Relaxed surfaces of AgCd2AlSe4 (I-42m)

Miller indices refer to the conventional cell with roughly a = 6.1 Å, c = 11.8 Å. A slab's termination, or an adsorbate's site, needn't be the most stable one. Unless it was free, the lattice is the bulk crystal's, which may come from another functional.

A (101) slab (6 Ag, 6 Al, 12 Cd and 24 Se atoms), relaxed in r2SCAN+rVV10:
48
Lattice="6.0522 0 0 0 12.9821 0 0 0 30.4628" pbc="T T F"
Se 4.85 4.663 7.799
Se 1.862 10.888 7.85
Ag 0.027 12.449 8.347
Cd 3.238 3.249 9.027
Se 1.52 6.854 9.095
Cd 0.36 9.15 9.1
Se 4.133 0.634 9.313
Al 5.998 5.174 9.752
Al 2.95 11.594 9.844
Se 4.352 9.756 10.547
Se 1.24 3.274 10.588
Cd 5.974 1.055 11.205
Cd 2.968 7.534 11.158
Se 4.666 5.63 11.72
Se 1.55 12.044 11.747
Ag 3.01 3.71 12.518
Ag 5.992 10.088 12.613
Se 1.62 8.195 13.349
Se 4.607 1.748 13.367
Cd 6.033 6.198 13.893
Cd 2.984 12.715 13.871
Se 1.389 4.088 14.618
Se 4.373 10.604 14.639
Al 6.02 2.266 15.234
Al 2.994 8.742 15.229
Se 1.346 0.405 15.824
Se 4.415 6.921 15.845
Cd 3.007 4.811 16.569
Cd 6.01 11.276 16.592
Se 4.646 2.814 17.114
Se 1.581 9.261 17.095
Ag 2.966 0.92 17.85
Ag 6.036 7.299 17.945
Se 1.64 5.378 18.743
Se 4.576 11.946 18.716
Cd 5.995 3.474 19.305
Cd 2.948 9.953 19.258
Se 1.326 1.253 19.916
Se 4.266 7.735 19.875
Al 5.976 12.397 20.619
Al 2.972 5.835 20.711
Se 1.107 10.374 21.149
Cd 3.386 1.858 21.363
Se 4.546 4.154 21.368
Cd 0.212 7.759 21.436
Ag 3.053 11.542 22.116
Se 4.888 0.121 22.613
Se 1.824 6.345 22.664

A (102) slab (5 Ag, 5 Al, 10 Cd and 20 Se atoms), relaxed in r2SCAN+rVV10:
40
Lattice="6.0522 0 0 0 16.686 0 0 0 23.0304" pbc="T T F"
Se 4.646 8.276 6.926
Se 4.369 12.53 6.985
Se 4.769 3.885 7.305
Se 4.414 16.313 7.365
Ag 3.527 6.152 7.797
Cd 3.36 10.256 7.84
Al 3.362 14.324 8
Cd 3.341 1.922 8.066
Se 1.318 5.908 9.24
Cd 5.855 8.112 9.198
Al 5.97 3.975 9.319
Ag 5.618 12.219 9.272
Se 1.516 14.224 9.425
Cd 6.036 16.385 9.474
Se 1.275 1.979 9.576
Se 1.428 10.239 9.579
Se 4.602 3.953 11.319
Cd 2.898 6.009 11.304
Se 4.333 8.214 11.447
Ag 3.136 1.757 11.515
Al 2.825 10.1 11.515
Se 4.333 11.987 11.583
Cd 2.898 14.192 11.726
Se 4.602 16.248 11.711
Se 1.275 1.536 13.454
Se 1.428 9.961 13.451
Cd 6.036 3.816 13.556
Se 1.516 5.976 13.606
Al 5.97 16.226 13.711
Ag 5.618 7.981 13.758
Cd 5.855 12.089 13.832
Se 1.318 14.293 13.79
Cd 3.341 1.592 14.964
Al 3.362 5.876 15.031
Cd 3.36 9.945 15.19
Ag 3.527 14.049 15.233
Se 4.414 3.888 15.665
Se 4.769 16.316 15.725
Se 4.369 7.671 16.046
Se 4.646 11.925 16.104

A (110) slab (3 Ag, 3 Al, 6 Cd and 12 Se atoms), relaxed in r2SCAN+rVV10 with the first 8 atoms held:
24
Lattice="7.1618 0 0 -2.0473 6.8629 0 0 0 25.258" pbc="T T F"
Se 6.09 0.799 11.48
Cd 3.581 0 11.639
Cd -1.024 3.431 11.639
Se 1.486 4.23 11.798
Ag 0 0 13.778
Se 2.445 1.045 13.778
Al 2.557 3.431 13.778
Se 4.812 4.221 13.778
Se 1.559 4.175 6.843
Se 6.176 0.734 7.477
Cd -0.564 3.297 7.911
Cd 1.793 6.461 7.911
Ag 2.283 3.636 9.293
Se 2.255 0.882 9.53
Se 4.914 4.45 9.53
Al -2.023 6.845 9.488
Se 1.429 4.273 15.7
Cd 3.511 0.046 16.008
Cd 6.074 3.485 16.008
Se 6.05 0.829 16.058
Ag 2.95 3.139 17.503
Al -1.709 6.611 17.544
Se 2.32 0.715 18.255
Se 5.092 4.435 18.255

A (001) slab (3 Ag, 3 Al, 6 Cd and 12 Se atoms), relaxed in r2SCAN+rVV10:
24
Lattice="6.0522 0 0 0 6.0522 0 0 0 31.6276" pbc="T T F"
Se 1.901 1.463 8.632
Cd 0 3.026 8.619
Se 4.151 4.589 8.632
Ag 0 0 9.883
Al 3.026 3.026 10.071
Se 4.484 1.643 11.401
Se 1.568 4.409 11.401
Cd 3.026 0 12.876
Cd 0 3.026 13.007
Se 1.424 1.382 14.477
Se 4.628 4.67 14.477
Al 0 0 15.814
Ag 3.026 3.026 15.814
Se 4.628 1.382 17.15
Se 1.424 4.67 17.15
Cd 0 3.026 18.62
Cd 3.026 0 18.752
Se 1.568 1.643 20.227
Se 4.484 4.409 20.227
Al 3.026 3.026 21.556
Ag 0 0 21.745
Se 4.151 1.463 22.996
Cd 0 3.026 23.009
Se 1.901 4.589 22.996
